Relaxed structures: P6222 TaGe2(0001) on I4/mmm VNi3(001)

3 cells of TaGe2(0001) on 5 of VNi3(001), with [11-20] along [110]; the film is strained by −0.4% and −4.2% in the plane and +1.2% along its normal. The learned potential PET-MAD placed the film on the substrate, for up to three pairs of terminations. DFT then relaxed up to 6 Å on each side of the interface, with the rest of the substrate held and the rest of the film rigid, and the same atoms of each slab alone.

The interface (36 Ge, 60 Ni, 18 Ta and 20 V atoms), relaxed in r2SCAN+rVV10:
134
Lattice="3.484 3.484 0 -10.452 6.968 0 0 0 40.32" pbc="T T F"
Ni 0.002 1.743 7.232
Ni -5.224 3.484 7.231
Ni -1.741 3.484 7.231
Ni 1.743 3.484 7.231
Ni -6.966 5.227 7.232
Ni -3.482 5.227 7.232
Ni 0.002 5.227 7.232
Ni -8.709 6.968 7.231
Ni -5.224 6.968 7.231
Ni -6.966 8.711 7.232
Ni 0 0 8.886
V -1.741 1.743 8.879
V 1.743 1.743 8.879
Ni -3.484 3.484 8.886
Ni 0 3.484 8.886
V -5.225 5.227 8.879
V -1.741 5.227 8.879
Ni -6.968 6.968 8.886
Ni -3.484 6.968 8.886
V -5.225 8.711 8.879
Ni 0.001 1.741 10.673
Ni -5.225 3.484 10.673
Ni -1.741 3.484 10.673
Ni 1.743 3.484 10.673
Ni -6.967 5.225 10.673
Ni -3.483 5.225 10.673
Ni 0.001 5.225 10.673
Ni -8.709 6.968 10.673
Ni -5.225 6.968 10.673
Ni -6.967 8.709 10.673
V 0 0 12.429
Ni -1.742 1.742 12.429
Ni 1.742 1.742 12.429
V -3.484 3.484 12.429
V 0 3.484 12.429
Ni -5.226 5.226 12.429
Ni -1.742 5.226 12.429
V -6.968 6.968 12.429
V -3.484 6.968 12.429
Ni -5.226 8.71 12.429
Ni 0 1.742 14.207
Ni -5.226 3.484 14.207
Ni -1.742 3.484 14.207
Ni 1.742 3.484 14.207
Ni -6.968 5.226 14.207
Ni -3.484 5.226 14.207
Ni 0 5.226 14.207
Ni -8.71 6.968 14.207
Ni -5.226 6.968 14.207
Ni -6.968 8.71 14.207
V -1.733 1.731 15.967
V 1.742 1.747 15.979
Ni -3.483 3.487 15.967
Ni 0.012 3.477 15.976
Ni 3.479 3.481 15.985
V -5.227 5.237 15.964
V -1.748 5.229 15.964
Ni -6.967 6.976 15.989
Ni -3.491 6.97 15.982
V -5.223 8.708 15.985
Ni -5.219 3.49 17.737
Ni -1.737 3.481 17.713
Ni 0.012 5.218 17.72
Ni -8.731 6.973 17.748
Ni -0.006 1.744 17.767
Ni 1.746 3.482 17.78
Ni -6.943 5.222 17.761
Ni -3.502 5.229 17.762
Ni -5.223 6.964 17.787
Ni -6.976 8.717 17.782
V -3.496 3.446 19.445
V -7.017 7.009 19.446
V -3.418 6.955 19.449
Ni -1.732 1.764 19.545
V -0.049 3.516 19.518
Ni -1.734 5.206 19.491
Ni 1.673 1.778 19.629
V -10.427 6.957 19.552
Ni -5.148 8.698 19.584
Ni -5.228 5.272 19.758
Ge -2.055 3.888 21.507
Ge -6.832 5.1 21.504
Ge -8.678 7.05 21.493
Ge 0.6 4.778 21.601
Ge -3.972 5.801 21.647
Ge 2.457 2.751 21.674
Ta -0.176 1.94 21.793
Ta -1.384 6.642 21.774
Ta -5.986 7.768 21.802
Ta -2.515 2.551 23.941
Ta -3.678 7.23 23.917
Ta -8.316 8.357 23.946
Ge -0.601 0.597 23.995
Ge 0.224 3.361 23.979
Ge -4.407 4.525 23.963
Ge -1.773 5.234 23.961
Ge -6.413 6.401 23.977
Ge -5.582 9.184 23.955
Ge -1.562 1.577 26.245
Ge 1.177 2.39 26.241
Ge -3.474 3.547 26.241
Ge -2.707 6.228 26.227
Ge -7.356 7.379 26.241
Ge -4.633 8.187 26.227
Ta -0.775 4.302 26.283
Ta -5.409 5.467 26.275
Ta -6.576 10.11 26.287
Ta -0.189 1.981 28.522
Ge 2.505 2.772 28.523
Ge -2.14 3.933 28.523
Ge 0.6 4.674 28.524
Ge -6.785 5.095 28.523
Ge -4.046 5.835 28.524
Ta -1.35 6.626 28.522
Ge -8.691 6.997 28.524
Ta -5.995 7.787 28.522
Ta -2.512 2.563 30.741
Ta -3.674 7.208 30.741
Ta -8.319 8.37 30.741
Ge -0.616 0.632 30.796
Ge 0.24 3.334 30.796
Ge -4.405 4.495 30.796
Ge -1.777 5.278 30.796
Ge -6.422 6.439 30.796
Ge -5.567 9.14 30.796
Ta -0.764 4.311 32.944
Ta -5.409 5.473 32.944
Ta -6.571 10.118 32.944
Ge -1.574 1.658 33.164
Ge 1.199 2.33 33.173
Ge -3.446 3.491 33.173
Ge -2.735 6.303 33.164
Ge -7.38 7.465 33.164
Ge -4.608 8.136 33.173

The strained slab of P6222 TaGe2(0001) alone (36 Ge and 18 Ta atoms), relaxed in r2SCAN+rVV10:
54
Lattice="3.484 3.484 0 -10.452 6.968 0 0 0 25.6" pbc="T T F"
Ge 2.444 2.667 6.866
Ge -2.199 3.832 6.87
Ge 0.68 4.804 6.861
Ge -6.849 4.983 6.862
Ge -3.972 5.955 6.869
Ge -8.612 7.122 6.864
Ta -0.18 1.991 7.264
Ta -1.343 6.636 7.266
Ta -5.989 7.798 7.264
Ge -0.607 0.562 9.327
Ge 0.247 3.421 9.326
Ge -4.399 4.582 9.329
Ge -1.768 5.207 9.329
Ge -6.414 6.368 9.327
Ge -5.56 9.227 9.326
Ta -2.504 2.572 9.383
Ta -3.664 7.217 9.383
Ta -8.31 8.378 9.383
Ge -1.53 1.584 11.63
Ge 1.169 2.399 11.63
Ge -3.476 3.56 11.63
Ge -2.692 6.229 11.631
Ge -7.337 7.39 11.63
Ge -4.637 8.205 11.63
Ta -0.761 4.314 11.688
Ta -5.406 5.475 11.688
Ta -6.567 10.121 11.688
Ta -0.18 1.99 13.926
Ge 2.514 2.781 13.927
Ge -2.131 3.943 13.927
Ge 0.609 4.684 13.928
Ge -6.777 5.104 13.927
Ge -4.037 5.845 13.928
Ta -1.341 6.636 13.926
Ge -8.682 7.006 13.928
Ta -5.987 7.797 13.926
Ta -2.503 2.573 16.145
Ta -3.665 7.218 16.145
Ta -8.31 8.379 16.145
Ge -0.607 0.642 16.2
Ge 0.249 3.343 16.2
Ge -4.397 4.505 16.2
Ge -1.768 5.287 16.2
Ge -6.413 6.448 16.2
Ge -5.558 9.15 16.2
Ta -0.755 4.321 18.349
Ta -5.4 5.482 18.349
Ta -6.562 10.127 18.349
Ge -1.565 1.667 18.569
Ge 1.208 2.339 18.578
Ge -3.438 3.501 18.578
Ge -2.726 6.313 18.569
Ge -7.371 7.474 18.569
Ge -4.599 8.146 18.578

The interface (36 Ge, 60 Ni, 18 Ta and 20 V atoms), relaxed in r2SCAN+rVV10:
134
Lattice="3.484 3.484 0 -10.452 6.968 0 0 0 40.32" pbc="T T F"
V 0.002 0.002 7.234
V -3.482 3.486 7.234
V 0.002 3.486 7.234
V -6.966 6.97 7.234
V -3.482 6.97 7.234
Ni -1.742 1.743 7.283
Ni 1.742 1.743 7.283
Ni -5.226 5.227 7.283
Ni -1.742 5.227 7.283
Ni -5.226 8.711 7.283
Ni 0.001 1.742 8.994
Ni -5.226 3.484 8.994
Ni -1.742 3.484 8.994
Ni 1.742 3.484 8.994
Ni -6.968 5.226 8.994
Ni -3.483 5.226 8.994
Ni 0.001 5.226 8.994
Ni -8.71 6.968 8.994
Ni -5.226 6.968 8.994
Ni -6.968 8.71 8.994
Ni 0.001 0.002 10.777
V -1.744 1.743 10.792
V 1.74 1.743 10.792
Ni -3.483 3.486 10.777
Ni 0.001 3.486 10.777
V -5.228 5.227 10.792
V -1.744 5.227 10.792
Ni -6.967 6.97 10.777
Ni -3.483 6.97 10.777
V -5.228 8.711 10.792
Ni 0 1.742 12.546
Ni -5.226 3.484 12.546
Ni -1.742 3.484 12.546
Ni 1.742 3.484 12.546
Ni -6.968 5.226 12.546
Ni -3.484 5.226 12.546
Ni 0 5.226 12.546
Ni -8.71 6.968 12.546
Ni -5.226 6.968 12.546
Ni -6.968 8.71 12.546
V 0 0 14.324
Ni -1.742 1.742 14.324
Ni 1.742 1.742 14.324
V -3.484 3.484 14.324
V 0 3.484 14.324
Ni -5.226 5.226 14.324
Ni -1.742 5.226 14.324
V -6.968 6.968 14.324
V -3.484 6.968 14.324
Ni -5.226 8.71 14.324
Ni 0.001 1.737 16.104
Ni -5.222 3.483 16.099
Ni -1.746 3.485 16.099
Ni 1.743 3.48 16.104
Ni -6.969 5.231 16.104
Ni -3.481 5.224 16.098
Ni -0.003 5.228 16.098
Ni -8.71 6.968 16.102
Ni -5.226 6.971 16.104
Ni -6.968 8.71 16.102
V -1.74 1.745 17.838
V -5.228 5.222 17.838
V -8.705 8.7 17.84
V -5.231 8.719 17.84
Ni -3.484 3.484 17.931
Ni -0.016 3.492 17.866
V -1.742 5.226 17.874
Ni -6.976 6.987 17.919
Ni -3.468 6.959 17.866
Ni -6.96 10.432 17.919
Ni 0.011 1.751 19.587
Ni 1.731 3.519 19.571
Ni -6.98 5.216 19.588
Ni -3.475 5.249 19.629
Ni -0.008 5.203 19.629
Ni -5.214 6.932 19.571
Ni -8.71 6.968 19.647
Ni -1.698 3.477 19.674
Ni -1.786 6.974 19.674
Ni -6.968 8.709 19.728
Ge 0.153 3.379 21.412
Ge -3.636 7.072 21.412
Ge -8.402 8.386 21.573
Ge -5.533 9.032 21.573
Ge -2.546 2.53 21.666
Ge -4.42 4.437 21.666
Ta -0.547 0.535 21.774
Ta -6.42 6.432 21.774
Ta -1.742 5.225 21.87
Ta 0.563 4.617 23.919
Ta -4.043 5.834 23.919
Ta -8.708 6.967 23.892
Ge -0.16 1.963 23.952
Ge 2.481 2.681 23.968
Ge -2.156 3.826 24.007
Ge -6.804 5.003 23.952
Ge -1.325 6.625 24.007
Ge -5.961 7.769 23.968
Ge 0.778 0.976 26.216
Ge 1.537 3.658 26.237
Ge -3.105 4.828 26.24
Ge -0.377 5.622 26.239
Ge -7.744 5.989 26.216
Ge -5.019 6.792 26.237
Ta -1.162 2.893 26.288
Ta -5.805 4.073 26.288
Ta -6.967 8.709 26.274
Ta -0.58 0.579 28.521
Ge -2.531 2.531 28.522
Ge 0.209 3.272 28.523
Ge -4.436 4.434 28.523
Ta -1.741 5.224 28.521
Ta -6.386 6.385 28.521
Ge -3.692 7.177 28.522
Ge -8.338 8.338 28.522
Ge -5.598 9.079 28.523
Ta 0.581 4.645 30.74
Ta -4.064 5.807 30.74
Ta -8.71 6.968 30.74
Ge -0.151 1.932 30.795
Ge 2.478 2.714 30.795
Ge -2.168 3.876 30.795
Ge -6.813 5.037 30.795
Ge -1.312 6.577 30.795
Ge -5.958 7.739 30.795
Ta -1.155 2.909 32.944
Ta -5.8 4.071 32.944
Ta -6.961 8.716 32.944
Ge 0.808 0.928 33.172
Ge 1.52 3.74 33.164
Ge -3.126 4.901 33.164
Ge -0.353 5.573 33.172
Ge -7.771 6.063 33.164
Ge -4.998 6.734 33.172
